Relaxed structures from a DFT study of these cases:
- N on O's site near the interface of amorphous SiO2 on amorphous InGaZnO4 (model 2)
- N on O's site with added H near the interface of amorphous SiO2 on amorphous InGaZnO4 (model 2)

They can include metastable forms and reference structures, such as a clean host or a free molecule. Learned potentials proposed many of the starting structures, and made any amorphous part.

A periodic cell (Ga20In20NO149Si35Zn20, charge -1), relaxed in HSE06:
245
Lattice="11 0 0 0 11 0 0 0 26.7144" pbc="T T T"
O 6.96 1.422 0.108
In 8.362 5.721 0.066
In 0.009 9.049 0.068
O 3.53 9.076 0.113
Zn 9.026 1.146 0.187
O 7.23 3.917 0.519
Zn 10.707 3.518 0.614
O 6.733 6.901 0.732
O 6.818 9.464 0.911
Zn 5.896 0.14 0.962
O 9.76 10.554 0.968
Ga 2.553 10.55 1.093
Zn 2.695 7.583 1.221
O 9.785 7.85 1.321
O 9.492 2.39 1.72
Zn 2.338 2.591 1.724
O 3.997 6.277 1.705
O 4.242 0.027 1.796
O 1.472 9.194 1.795
O 0.978 4.077 2.025
O 9.064 5.331 2.047
O 1.646 0.875 2.139
Zn 10.738 6.543 2.328
In 8.52 9.231 2.257
Zn 10.559 0.757 2.424
In 7.903 3.426 2.576
In 5.758 6.67 2.595
O 3.548 3.37 2.929
O 1.526 6.849 2.916
In 2.884 5.282 3.205
O 6.606 2.01 3.358
O 7.492 7.643 3.447
Ga 4.569 10.275 3.48
O 8.934 10.816 3.512
O 6.771 5.079 3.635
Ga 1.655 8.601 3.626
O 3.548 8.769 3.716
In 0.105 3.626 3.847
Ga 8.512 5.977 3.796
O 6.365 10.191 3.772
Zn 4.809 2.412 4.007
O 0.152 1.641 4.2
Zn 1.915 0.83 4.276
O 9.153 4.046 4.339
Ga 7.359 0.667 4.414
O 4.468 6.288 4.417
O 10.105 6.691 4.371
O 3.872 0.635 4.502
O 0.934 10.012 4.607
O 1.579 4.661 5.049
Zn 10.079 0.078 5.137
Zn 6.904 8.682 5.13
Ga 5.747 5.162 5.33
Ga 3.732 7.733 5.465
O 1.804 7.795 5.527
O 8.622 1.328 5.623
O 4.565 3.682 5.553
O 5.041 9.022 5.974
Ga 2.78 3.626 6.123
In 0.256 6.382 6.095
O 6.654 6.743 6.146
O 8.357 9.553 6.08
O 6.174 0.987 6.245
O 2.353 1.816 6.237
In 9.002 3.235 6.35
O 7.047 4.24 6.396
In 4.327 0.084 6.534
Ga 1.114 9.494 6.467
O 0.01 10.979 6.896
O 9.554 5.299 6.993
O 3.957 6.689 7.035
Zn 7.856 0.402 7.297
Zn 6.171 2.714 7.298
O 10.892 3.021 7.25
Ga 7.758 5.801 7.322
O 2.714 9.9 7.267
Ga 0.892 1.499 7.387
O 10.896 8.338 7.45
Zn 5.552 7.737 7.509
Ga 9.07 8.87 7.592
O 2.817 4.11 7.872
O 8.065 2.298 8.094
O 1.057 6.088 8.12
O 8.351 7.36 8.332
Ga 2.956 5.939 8.362
Zn 10.911 4.516 8.475
O 4.443 0.632 8.608
O 8.346 10.132 8.767
Zn 3.34 2.508 8.884
O 5.4 3.137 9.002
O 5.432 8.764 9.046
O 1.646 1.47 9.056
O 7.131 5.345 9.062
Ga 0.638 7.794 9.245
In 3.554 9.722 9.183
O 2.534 7.75 9.545
Ga 8.61 2.668 9.805
O 4.106 5.747 9.83
Ga 8.687 6.191 9.823
O 9.494 4.38 9.969
Ga 5.652 4.686 9.993
O 10.006 1.513 10.112
O 0.356 9.498 10.086
Zn 9.739 10.589 10.063
O 10.435 6.861 10.315
In 5.386 1.436 10.399
In 6.901 8.961 10.444
Ga 0.714 2.017 10.53
O 3.693 2.558 10.844
O 1.151 3.82 10.797
O 7.371 2.001 10.985
O 3.346 10.477 11.062
Ga 3.619 7.066 11.159
O 7.883 7.152 11.192
O 5.976 10.653 11.37
Zn 10.815 5.064 11.461
O 8.632 9.746 11.557
Ga 2.83 3.874 11.679
O 5.864 4.726 11.793
O 5.231 7.875 11.847
In 1.451 10.08 11.758
O 0.904 1.122 12.111
O 2.944 5.655 12.26
O 2.575 8.192 12.33
In 7.571 0.453 12.445
In 9.547 7.971 12.397
In 6.674 6.328 12.754
In 4.278 9.63 12.757
N 10.594 6.192 13.06
Zn 1.374 6.942 13.247
O 0.162 9.134 13.29
O 2.72 3.379 13.451
O 10.468 3.559 13.548
O 6.26 1.812 13.638
O 8.243 4.941 13.592
O 2.338 10.46 13.813
O 8.883 0.699 13.928
In 0.964 2.192 13.874
O 7.987 7.703 13.875
Zn 7.423 3.277 13.986
Si 9.842 4.97 14.046
O 5.493 10.429 14.17
In 3.531 5.071 14.257
O 5.286 6.263 14.432
Si 1.023 9.859 14.497
Si 5.597 0.887 14.832
O 0.087 0.057 15.083
O 2.183 6.426 15.116
Si 9.445 0.009 15.245
O 4.161 1.51 15.26
Si 8.047 8.148 15.431
O 8.925 9.492 15.485
O 3.943 8.261 15.571
O 1.668 2.484 15.727
O 10.064 5.155 15.671
Si 5.236 7.295 15.715
O 1.321 8.821 15.695
O 7.846 3.118 15.797
O 6.496 8.247 15.901
Si 2.464 7.743 16.029
Si 3.188 2.421 16.136
O 6.522 0.87 16.172
O 3.937 3.976 16.168
O 8.66 7.11 16.493
O 9.113 0.851 16.568
Si 7.79 1.794 16.654
Si 9.447 5.805 17.018
O 4.992 6.285 16.955
Si 4.67 4.783 17.432
O 2.507 7.558 17.619
O 3.186 1.968 17.677
O 5.994 4.068 17.898
O 8.505 4.853 17.921
O 10.567 6.316 18.089
O 7.751 2.243 18.224
O 0.773 0.797 18.404
Si 7.456 3.795 18.533
O 3.649 4.821 18.66
Si 2.036 1.791 18.78
O 1.405 3.198 19.25
Si 2.572 7.943 19.18
O 9.882 9.809 19.242
O 2.999 9.476 19.447
Si 10.874 0.077 19.552
Si 10.851 6.597 19.659
O 1.138 7.559 19.791
O 2.899 1.102 19.972
O 3.656 7.063 19.972
O 7.399 3.972 20.142
Si 3.788 5.473 20.14
O 9.95 1.163 20.342
O 0.102 5.175 20.42
O 9.693 7.463 20.413
Si 2.57 10.622 20.514
Si 1.237 4.032 20.623
Si 9.302 9.022 20.579
O 0.974 10.528 20.623
O 5.223 5.265 20.776
O 7.714 9.083 20.946
O 2.618 4.794 21.012
Si 6.496 4.496 21.364
Si 9.409 0.619 21.774
O 0.96 2.928 21.771
O 9.83 10.008 21.815
O 7.791 0.567 21.883
O 3.217 10.486 21.959
O 5.904 3.267 22.234
Si 7.272 10.041 22.207
O 7.321 5.528 22.262
O 5.682 9.905 22.299
O 10.047 1.542 22.928
Si 4.427 10.629 22.993
Si 0.46 2.305 23.163
O 4.881 1.13 23.352
O 9.612 5.02 23.402
O 8.822 7.43 23.369
Si 8.255 5.913 23.513
Si 5.324 2.654 23.585
O 7.87 9.76 23.697
O 1.39 1.26 24.002
O 3.972 3.39 24.152
O 0.463 3.512 24.218
O 0.939 6.03 24.278
Si 8.885 8.689 24.382
O 3.936 9.93 24.351
Si 10.772 4.924 24.495
O 6.468 2.827 24.73
O 3.223 7.381 24.769
O 10.322 9.181 24.847
O 7.543 5.661 24.908
Si 2.072 6.404 25.369
Si 4.018 8.677 25.352
O 5.593 8.32 25.46
Si 1.22 1.304 25.631
Si 3.475 3.55 25.679
O 8.172 8.207 25.782
O 2.79 4.997 25.875
O 10.224 4.927 26.039
O 10.799 1.851 26.167
O 2.381 2.412 26.217
O 1.567 10.854 26.241
Si 6.361 2.886 26.349
Si 6.758 8.246 26.545
O 4.762 3.182 26.632
O 1.333 7.171 26.578

A periodic cell (Ga20In20NO149Si35Zn20, charge -1), relaxed in HSE06:
245
Lattice="11 0 0 0 11 0 0 0 26.7144" pbc="T T T"
O 6.956 1.415 0.131
In 8.354 5.707 0.062
In 0.004 9.054 0.074
O 3.531 9.078 0.129
Zn 9.013 1.156 0.218
O 7.226 3.91 0.529
Zn 10.707 3.518 0.621
O 6.725 6.887 0.726
O 6.829 9.459 0.906
Zn 5.895 0.124 0.982
O 9.755 10.562 0.985
Ga 2.546 10.546 1.119
Zn 2.687 7.586 1.237
O 9.779 7.864 1.322
O 9.496 2.402 1.746
Zn 2.336 2.573 1.747
O 3.995 6.275 1.688
O 4.234 0.046 1.808
O 1.465 9.19 1.813
O 0.988 4.073 2.018
O 9.069 5.335 2.048
O 1.636 0.865 2.165
Zn 10.736 6.563 2.325
In 8.523 9.246 2.271
Zn 10.559 0.756 2.447
In 7.905 3.438 2.602
In 5.753 6.671 2.589
O 3.559 3.369 2.919
O 1.527 6.848 2.923
In 2.885 5.276 3.188
O 6.609 2.023 3.377
O 7.493 7.657 3.429
Ga 4.567 10.296 3.492
O 8.932 10.829 3.541
O 6.775 5.085 3.627
Ga 1.661 8.608 3.645
O 3.56 8.781 3.701
In 0.085 3.634 3.824
Ga 8.511 5.99 3.802
O 6.368 10.22 3.763
Zn 4.809 2.418 4.011
O 0.142 1.66 4.214
Zn 1.9 0.846 4.325
O 9.159 4.074 4.374
O 4.473 6.286 4.389
O 10.103 6.727 4.354
O 3.862 0.646 4.532
Ga 7.359 0.694 4.45
O 0.921 10.026 4.622
O 1.577 4.652 5.036
Zn 6.927 8.706 5.102
Zn 10.075 0.113 5.161
Ga 5.751 5.167 5.327
Ga 3.754 7.735 5.446
O 4.564 3.687 5.546
O 1.834 7.814 5.504
O 8.634 1.383 5.65
In 0.29 6.368 6.032
O 5.06 9.031 5.955
Ga 2.782 3.636 6.128
O 6.703 6.753 6.065
O 8.337 9.595 6.111
O 6.186 0.973 6.243
O 2.279 1.855 6.247
In 9.03 3.273 6.43
O 7.048 4.24 6.403
In 4.347 0.049 6.538
Ga 1.092 9.518 6.474
O 0.004 0.023 6.919
O 9.558 5.346 6.996
O 4.075 6.668 6.984
Zn 7.881 0.392 7.309
Zn 6.187 2.702 7.29
Ga 7.773 5.843 7.292
O 2.709 9.88 7.26
Ga 0.848 1.561 7.44
O 10.871 8.354 7.427
O 10.85 3.101 7.492
Zn 5.638 7.76 7.476
Ga 9.04 8.842 7.606
O 2.91 4.092 7.884
O 1.231 6.132 7.914
O 8.043 2.249 8.148
Ga 3.052 5.94 8.296
O 8.184 7.413 8.354
O 4.404 0.612 8.598
Zn 10.916 4.726 8.634
O 8.33 10.105 8.809
Zn 3.309 2.48 8.9
O 5.427 3.052 9.021
O 7.138 5.285 8.994
O 5.414 8.759 9.025
O 1.628 1.426 9.097
Ga 0.639 7.686 9.168
In 3.539 9.684 9.172
O 2.539 7.729 9.555
O 10.461 6.388 9.731
O 4.194 5.786 9.775
Ga 8.567 2.574 9.87
Ga 5.65 4.653 9.899
Ga 8.64 6.048 9.867
Zn 9.721 10.488 10.131
O 9.948 1.398 10.166
O 0.242 9.26 10.21
O 9.248 4.232 10.33
In 5.301 1.356 10.407
In 6.952 8.901 10.357
Ga 0.648 1.957 10.547
O 3.703 2.62 10.86
O 1.012 3.746 10.89
O 3.339 10.498 11.04
O 7.305 2.017 11.144
Ga 3.668 7.055 11.134
O 7.909 7.116 11.174
O 5.96 10.596 11.322
O 8.579 9.701 11.614
Ga 2.703 3.85 11.693
O 5.989 4.733 11.707
Zn 10.527 4.761 11.844
O 5.289 7.855 11.838
In 1.463 10.018 11.753
O 0.898 1.053 12.121
O 3.063 5.611 12.216
O 2.692 8.207 12.333
In 9.578 7.993 12.44
In 7.462 0.299 12.567
Zn 6.966 3.364 12.654
In 4.317 9.64 12.743
N 10.666 6.339 12.834
In 6.675 6.393 12.778
Zn 1.366 6.996 13.095
O 0.253 9.2 13.344
O 6.163 1.871 13.549
O 2.588 3.404 13.474
O 10.267 3.376 13.658
O 8 4.707 13.652
O 2.454 10.484 13.833
O 8.885 0.58 13.929
In 0.91 2.118 13.891
O 7.985 7.649 13.898
O 5.605 10.496 14.131
In 3.434 5.105 14.26
O 5.254 6.262 14.425
Si 1.135 9.901 14.525
Si 9.149 4.055 14.621
Si 5.588 0.988 14.779
O 0.149 0.092 15.081
O 2.173 6.489 15.12
Si 9.511 10.916 15.22
O 4.133 1.502 15.261
Si 8.093 8.092 15.445
O 8.294 2.983 15.512
O 9.019 9.403 15.462
O 3.998 8.26 15.646
O 1.624 2.451 15.742
Si 5.264 7.259 15.735
O 9.857 4.952 15.802
O 1.414 8.92 15.773
O 6.543 8.193 15.93
O 6.563 1.097 16.081
Si 3.146 2.412 16.133
Si 2.494 7.768 16.055
O 3.872 3.975 16.154
Si 7.951 1.798 16.534
O 8.747 7.124 16.535
O 9.14 0.715 16.568
O 5.055 6.221 16.963
Si 9.388 5.775 17.106
Si 4.644 4.736 17.418
O 2.52 7.517 17.641
O 3.168 1.964 17.676
O 5.927 3.905 17.842
O 8.297 4.976 17.991
O 7.903 2.341 18.057
O 10.548 6.191 18.161
O 0.757 0.785 18.415
Si 7.383 3.778 18.538
O 3.653 4.811 18.667
Si 2.025 1.775 18.785
Si 2.567 7.916 19.196
O 1.398 3.182 19.27
O 9.88 9.78 19.259
O 2.989 9.45 19.459
Si 10.865 0.056 19.563
Si 10.852 6.552 19.712
O 1.127 7.531 19.798
O 2.899 1.079 19.964
O 3.642 7.041 20.006
O 7.314 3.822 20.146
Si 3.796 5.453 20.151
O 9.933 1.137 20.35
O 9.691 7.434 20.441
O 0.123 5.149 20.499
Si 2.565 10.604 20.519
Si 9.3 8.997 20.598
O 0.969 10.516 20.633
Si 1.257 3.997 20.657
O 5.244 5.259 20.764
O 2.647 4.748 21.031
O 7.71 9.064 20.957
Si 6.475 4.442 21.378
Si 9.406 0.596 21.789
O 0.986 2.879 21.791
O 9.829 9.986 21.83
O 7.787 0.546 21.896
O 3.213 10.476 21.963
O 7.359 5.457 22.234
Si 7.264 10.02 22.22
O 5.848 3.251 22.262
O 5.674 9.89 22.31
O 10.046 1.524 22.937
Si 4.415 10.606 23.007
Si 0.464 2.276 23.185
O 4.867 1.103 23.382
O 9.633 5.005 23.397
O 8.805 7.404 23.358
Si 8.263 5.877 23.502
Si 5.294 2.629 23.62
O 7.865 9.734 23.705
O 1.381 1.23 24.03
O 3.943 3.364 24.183
O 0.47 3.493 24.227
O 0.95 6.013 24.29
Si 8.881 8.658 24.382
O 3.91 9.9 24.352
Si 10.782 4.908 24.501
O 6.448 2.809 24.751
O 3.233 7.354 24.801
O 10.316 9.151 24.847
O 7.545 5.62 24.892
Si 2.07 6.388 25.396
Si 4.014 8.663 25.372
O 5.594 8.326 25.465
Si 1.206 1.286 25.657
Si 3.459 3.531 25.713
O 8.17 8.166 25.779
O 2.772 4.975 25.908
O 10.22 4.917 26.038
O 10.785 1.845 26.18
O 2.37 2.387 26.244
O 1.544 10.835 26.269
Si 6.351 2.876 26.372
Si 6.76 8.237 26.548
O 1.325 7.167 26.592
O 4.752 3.168 26.657

A periodic cell (Ga20In20NO149Si35Zn20, charge +4, net moment 1 μB), relaxed in HSE06:
245
Lattice="11 0 0 0 11 0 0 0 26.7144" pbc="T T T"
O 1.359 6.978 -0.002
In 0.07 9.037 0.021
O 6.937 1.341 0.144
O 3.598 9.087 0.099
Zn 8.925 1.105 0.197
Zn 10.612 3.397 0.507
O 7.197 3.841 0.541
O 6.731 6.838 0.708
Zn 5.862 0.005 0.89
O 6.83 9.374 0.903
Ga 2.599 10.537 1.044
O 9.737 10.534 1.033
Zn 2.813 7.63 1.185
O 9.948 7.783 1.262
Zn 2.298 2.704 1.579
Zn 0.072 6.226 1.595
O 9.463 2.345 1.739
O 4.249 0.009 1.82
O 4.008 6.292 1.766
O 1.543 9.163 1.761
O 0.862 4.183 1.855
O 1.659 0.922 2.022
O 9.069 5.346 2.017
In 8.578 9.037 2.161
Zn 10.654 0.81 2.324
In 7.937 3.48 2.602
In 5.81 6.676 2.579
O 1.387 6.775 3.018
O 3.241 3.398 3.081
In 2.916 5.405 3.304
O 9.196 10.661 3.334
O 6.513 2.199 3.442
O 7.482 7.711 3.42
Ga 4.578 10.277 3.502
Ga 1.597 8.549 3.569
In 0.196 3.667 3.744
O 6.854 5.151 3.662
Ga 8.642 6.07 3.728
O 3.521 8.784 3.749
O 6.393 10.31 3.839
Zn 1.954 0.764 4.016
Zn 4.686 2.539 3.958
O 0.275 1.695 4.192
O 9.284 4.079 4.341
O 3.841 0.689 4.475
O 4.527 6.339 4.464
O 0.966 10.017 4.533
Ga 7.045 0.877 4.589
O 9.822 6.971 4.743
Zn 10.164 0.178 5.026
Zn 6.944 8.731 5.114
O 1.545 4.692 5.15
Ga 5.853 5.222 5.327
O 8.608 1.284 5.492
Ga 3.742 7.801 5.467
O 4.604 3.774 5.622
O 1.79 7.812 5.584
In 0.249 6.373 6.032
O 5.039 9.088 5.998
Ga 2.824 3.719 6.173
O 6.745 6.793 6.198
O 6.127 1.048 6.275
In 9.098 3.188 6.307
O 8.261 9.587 6.271
O 7.17 4.252 6.366
Ga 1.133 9.519 6.384
In 4.225 0.193 6.512
O 2.596 1.903 6.555
O 0.032 0.015 6.791
O 9.702 5.161 7.072
O 3.957 6.747 7.053
Zn 6.18 2.798 7.239
Ga 7.934 5.812 7.24
Zn 7.855 0.333 7.275
O 2.667 9.988 7.295
Ga 0.984 1.417 7.401
O 10.886 2.869 7.394
Zn 5.593 7.76 7.483
O 10.938 8.521 7.565
Ga 9.082 8.82 7.683
O 2.579 4.248 7.945
O 8.036 2.211 8.075
Zn 0.351 4.451 8.301
O 1.029 6.281 8.271
Ga 2.93 6.094 8.374
O 8.68 7.186 8.453
O 4.483 0.643 8.608
Zn 3.264 2.537 8.8
O 5.317 3.144 8.913
O 6.923 5.459 8.909
O 8.323 10.026 8.916
O 1.641 1.357 9.133
O 5.449 8.687 9.096
Ga 0.769 7.981 9.166
In 3.654 9.781 9.155
O 2.589 7.942 9.573
Ga 8.489 2.626 9.784
Ga 5.505 4.702 9.849
O 4.031 5.818 9.861
Ga 8.354 6.016 9.903
O 9.892 1.52 10.218
Zn 9.661 10.616 10.192
O 9.132 4.367 10.319
In 5.212 1.457 10.403
In 6.937 9.044 10.418
Ga 0.653 1.946 10.52
O 0.085 9.211 10.466
O 3.667 2.825 10.78
O 0.121 6.481 10.81
O 0.907 3.755 10.888
O 3.381 10.633 11.041
O 7.222 2.147 11.085
Ga 3.735 7.131 11.187
O 8.089 7.236 11.236
O 5.939 10.716 11.339
O 6.029 4.883 11.616
Ga 2.619 3.982 11.664
O 8.502 9.9 11.701
In 1.54 10.092 11.76
Zn 10.249 4.235 11.913
O 5.378 7.924 11.884
N 10.916 6.477 12.017
O 0.819 1.046 12.11
O 2.916 5.748 12.294
O 2.784 8.339 12.293
In 9.52 8.336 12.517
In 7.367 0.493 12.629
Zn 6.879 3.47 12.607
In 4.384 9.762 12.738
In 6.72 6.454 12.801
Zn 1.606 7.15 13.27
O 2.557 3.435 13.412
O 8.14 4.717 13.479
O 0.344 8.87 13.452
O 6.073 2.036 13.564
O 10.375 3.51 13.687
O 8.921 0.786 13.846
O 2.358 10.498 13.794
In 0.987 2.063 13.895
O 8.255 7.453 13.926
O 5.645 10.636 14.12
In 3.429 5.044 14.333
O 5.257 6.197 14.372
Si 9.154 4.117 14.634
Si 1.119 9.853 14.577
Si 5.548 1.121 14.813
O 0.089 0.047 14.961
Si 9.447 0.021 15.132
O 2.124 6.539 15.081
O 8.909 9.503 15.181
O 4.059 1.53 15.261
Si 8.158 8.106 15.431
O 8.319 3.039 15.473
O 4.014 8.212 15.582
O 1.592 2.496 15.732
O 9.79 5.143 15.721
Si 5.277 7.204 15.689
O 6.574 8.133 15.733
O 1.473 8.964 15.852
O 6.541 1.242 16.081
Si 2.529 7.776 16.11
Si 3.099 2.424 16.198
O 3.833 3.985 16.186
O 9.099 0.744 16.509
Si 7.956 1.882 16.547
O 8.867 7.332 16.617
O 5.081 6.194 16.921
Si 9.378 5.883 17.128
Si 4.641 4.737 17.464
O 3.12 1.957 17.708
O 2.593 7.472 17.659
O 5.918 3.88 17.839
O 8.199 5.091 17.876
O 7.99 2.45 18.038
O 10.561 6.148 18.175
O 0.724 0.787 18.424
Si 7.388 3.858 18.531
O 3.644 4.843 18.687
Si 1.981 1.768 18.84
Si 2.587 7.909 19.233
O 9.853 9.771 19.246
O 1.377 3.19 19.293
O 2.987 9.45 19.443
Si 10.839 0.039 19.577
Si 10.856 6.544 19.737
O 1.131 7.52 19.77
O 2.87 1.072 19.995
O 7.362 3.903 20.123
O 3.649 7.041 20.056
Si 3.785 5.451 20.199
O 9.911 1.125 20.36
O 9.687 7.424 20.43
O 0.109 5.152 20.529
Si 2.545 10.585 20.525
Si 9.283 8.983 20.59
O 0.95 10.482 20.624
Si 1.238 3.999 20.686
O 5.235 5.221 20.78
O 7.695 9.022 20.946
O 2.632 4.74 21.059
Si 6.505 4.464 21.379
Si 9.365 0.576 21.79
O 0.953 2.889 21.82
O 9.804 9.969 21.828
O 7.748 0.509 21.895
O 3.189 10.445 21.968
O 7.378 5.519 22.195
Si 7.241 9.976 22.202
O 5.949 3.243 22.27
O 5.654 9.816 22.288
O 9.996 1.505 22.947
Si 4.42 10.574 22.97
Si 0.414 2.248 23.181
O 4.91 1.062 23.337
O 9.617 4.963 23.405
O 8.895 7.386 23.383
Si 8.275 5.885 23.473
Si 5.345 2.581 23.582
O 7.834 9.688 23.701
O 1.346 1.183 24
O 3.975 3.298 24.148
O 0.422 3.426 24.286
O 0.947 5.962 24.339
O 3.92 9.883 24.338
Si 8.889 8.659 24.372
Si 10.764 4.867 24.499
O 6.456 2.754 24.766
O 7.501 5.621 24.839
O 3.188 7.331 24.859
O 10.3 9.224 24.866
Si 4.034 8.637 25.323
Si 2.093 6.285 25.422
O 5.601 8.253 25.425
Si 1.176 1.213 25.61
Si 3.474 3.441 25.66
O 8.199 8.141 25.785
O 2.821 4.892 25.91
O 10.202 4.908 26.056
O 10.746 1.709 26.195
O 2.338 2.331 26.211
O 1.534 10.759 26.232
Si 6.327 2.799 26.372
Si 6.765 8.176 26.5
O 4.721 3.058 26.67
In 8.282 5.612 26.703

A periodic cell (Ga20HIn20NO149Si35Zn20), relaxed in r2SCAN:
246
Lattice="11 0 0 0 11 0 0 0 26.7144" pbc="T T T"
In 8.392 5.791 0.098
In 10.981 9.038 0.067
Zn 9.014 1.163 0.238
O 6.975 1.456 0.158
O 3.509 9.057 0.152
O 7.235 3.959 0.54
Zn 10.716 3.518 0.619
O 6.702 6.917 0.746
O 6.788 9.493 0.908
Zn 5.889 0.183 0.996
O 9.733 10.549 0.995
Ga 2.531 10.524 1.109
Zn 2.65 7.566 1.242
O 9.717 7.811 1.293
Zn 2.342 2.552 1.731
O 3.949 6.247 1.689
O 4.216 0.053 1.796
O 9.527 2.412 1.79
O 1.427 9.179 1.815
O 1.008 4.077 2.018
O 9.068 5.331 2.099
O 1.612 0.851 2.161
In 8.477 9.236 2.27
Zn 10.693 6.565 2.358
Zn 10.552 0.732 2.451
In 7.883 3.442 2.589
In 5.711 6.665 2.593
O 1.476 6.838 2.941
O 3.523 3.332 2.965
In 2.828 5.249 3.188
O 6.59 2.004 3.36
O 7.458 7.647 3.459
Ga 4.55 10.268 3.465
O 8.925 10.825 3.542
O 6.741 5.073 3.647
Ga 1.612 8.595 3.64
O 3.519 8.762 3.706
In 0.048 3.617 3.799
Ga 8.479 5.989 3.841
O 6.352 10.196 3.756
Zn 4.807 2.403 4.02
Zn 1.904 0.836 4.267
O 0.149 1.646 4.252
Ga 7.347 0.674 4.433
O 9.133 4.075 4.407
O 4.429 6.265 4.414
O 10.056 6.744 4.426
O 3.846 0.635 4.489
O 0.9 10.021 4.618
O 1.531 4.648 5.076
Zn 6.871 8.688 5.116
Zn 10.071 0.102 5.153
Ga 5.719 5.153 5.335
Ga 3.705 7.725 5.448
O 1.778 7.786 5.542
O 4.556 3.652 5.596
O 8.618 1.353 5.651
O 5.016 9.022 5.961
Ga 2.754 3.624 6.131
In 0.235 6.34 6.12
O 6.64 6.742 6.133
O 8.295 9.576 6.099
O 6.162 0.972 6.227
O 2.35 1.807 6.281
In 9.022 3.255 6.417
O 7.03 4.235 6.411
In 4.287 0.085 6.507
Ga 1.072 9.487 6.462
O 10.969 10.978 6.933
O 3.964 6.679 7.018
O 9.543 5.314 7.122
Zn 7.845 0.396 7.289
Zn 6.137 2.695 7.259
Ga 7.728 5.803 7.33
O 2.675 9.894 7.254
Ga 0.877 1.49 7.414
O 10.876 3.026 7.418
O 10.854 8.324 7.439
Zn 5.55 7.756 7.488
Ga 9.034 8.846 7.578
O 2.794 4.12 7.893
O 8.028 2.277 8.133
O 1.056 6.102 8.174
Ga 2.959 5.959 8.351
O 8.207 7.405 8.368
O 4.405 0.63 8.578
Zn 10.988 4.514 8.669
O 8.351 10.133 8.782
Zn 3.325 2.511 8.861
O 5.394 3.071 8.996
O 1.651 1.442 9.089
O 7.19 5.248 9.073
O 5.397 8.746 9.051
Ga 0.647 7.819 9.221
In 3.519 9.726 9.163
O 2.563 7.753 9.536
Ga 8.582 2.704 9.812
O 4.172 5.771 9.786
Ga 8.713 6.18 9.829
Ga 5.646 4.652 9.91
O 0.484 9.581 10.015
Zn 9.816 10.582 10.008
O 9.944 1.513 10.173
O 9.481 4.382 10.152
O 10.347 7.047 10.258
In 7.013 8.953 10.3
In 5.264 1.348 10.414
Ga 0.674 2.013 10.513
O 3.682 2.654 10.842
O 1.03 3.831 10.826
O 3.476 10.611 11.045
O 7.336 2.159 11.104
Ga 3.713 7.101 11.099
O 7.873 7.134 11.182
O 6.079 10.636 11.311
O 8.712 9.751 11.514
Ga 2.728 3.927 11.652
O 5.901 4.754 11.743
In 1.548 10.146 11.721
O 5.303 7.885 11.85
Zn 10.566 4.686 11.911
O 0.908 1.133 12.096
O 3.019 5.698 12.217
In 9.648 7.981 12.257
O 2.706 8.287 12.252
In 7.624 0.405 12.443
Zn 6.887 3.389 12.668
In 4.383 9.664 12.742
In 6.677 6.424 12.771
N 10.763 6.3 12.939
Zn 1.512 7.032 13.086
O 0.275 9.177 13.253
O 2.577 3.441 13.425
O 6.19 1.831 13.505
O 10.281 3.408 13.627
O 8.027 4.708 13.586
O 8.121 7.599 13.848
O 2.443 10.524 13.794
O 8.951 0.688 13.893
In 0.944 2.111 13.898
H 10.507 6.123 13.909
O 5.587 10.467 14.188
In 3.475 5.088 14.258
O 5.277 6.25 14.414
Si 1.129 9.891 14.463
Si 9.121 4.033 14.602
Si 5.602 0.978 14.764
O 0.168 0.096 15.032
O 2.177 6.498 15.076
O 4.15 1.544 15.228
Si 9.526 10.966 15.181
Si 8.142 8.109 15.381
O 9.011 9.458 15.381
O 8.267 2.998 15.502
O 4.011 8.26 15.611
O 1.64 2.502 15.737
O 9.839 4.997 15.733
Si 5.287 7.265 15.714
O 1.409 8.907 15.708
O 6.581 8.189 15.833
Si 2.505 7.775 16.032
O 6.571 1.103 16.073
Si 3.166 2.428 16.137
O 3.891 3.995 16.15
O 9.167 0.752 16.54
Si 7.95 1.808 16.542
O 8.809 7.184 16.508
O 5.084 6.242 16.958
Si 9.389 5.803 17.081
Si 4.651 4.76 17.426
O 2.523 7.538 17.617
O 3.174 1.963 17.672
O 5.919 3.909 17.862
O 8.274 4.999 17.927
O 7.916 2.364 18.057
O 10.556 6.173 18.142
O 0.751 0.79 18.404
Si 7.387 3.802 18.542
O 3.629 4.837 18.647
Si 2.021 1.78 18.784
Si 2.561 7.929 19.186
O 1.394 3.192 19.257
O 9.867 9.783 19.253
O 2.98 9.465 19.453
Si 10.854 0.061 19.559
Si 10.844 6.551 19.703
O 1.117 7.536 19.774
O 2.892 1.091 19.968
O 3.639 7.053 19.994
O 7.346 3.863 20.149
Si 3.786 5.463 20.144
O 9.923 1.145 20.347
O 9.673 7.431 20.421
O 0.11 5.15 20.496
Si 2.555 10.614 20.526
Si 9.284 8.997 20.598
O 0.957 10.521 20.63
Si 1.249 3.998 20.656
O 5.244 5.252 20.733
O 2.64 4.754 21.026
O 7.692 9.062 20.961
Si 6.471 4.453 21.383
Si 9.392 0.599 21.79
O 0.982 2.875 21.788
O 9.818 9.985 21.83
O 7.769 0.551 21.889
O 3.192 10.491 21.976
Si 7.238 10.026 22.22
O 5.84 3.252 22.256
O 7.325 5.473 22.265
O 5.647 9.89 22.319
O 10.037 1.523 22.941
Si 4.394 10.616 23.025
Si 0.458 2.273 23.186
O 4.865 1.11 23.403
O 9.608 4.996 23.408
O 8.796 7.412 23.366
Si 8.247 5.886 23.527
Si 5.291 2.641 23.627
O 7.841 9.747 23.708
O 1.379 1.226 24.034
O 3.937 3.375 24.194
O 0.465 3.49 24.233
O 0.928 6.017 24.288
Si 8.861 8.674 24.383
O 3.875 9.915 24.373
Si 10.766 4.903 24.506
O 6.45 2.837 24.758
O 3.205 7.354 24.813
O 10.303 9.171 24.838
O 7.546 5.644 24.933
Si 2.042 6.384 25.403
Si 3.988 8.666 25.38
O 5.571 8.332 25.458
Si 1.198 1.275 25.661
Si 3.451 3.534 25.728
O 8.149 8.197 25.791
O 2.738 4.969 25.927
O 10.223 4.916 26.055
O 10.777 1.839 26.198
O 2.371 2.37 26.261
O 1.525 10.815 26.267
Si 6.361 2.919 26.38
O 1.287 7.158 26.604
Si 6.729 8.263 26.551
O 4.753 3.189 26.676
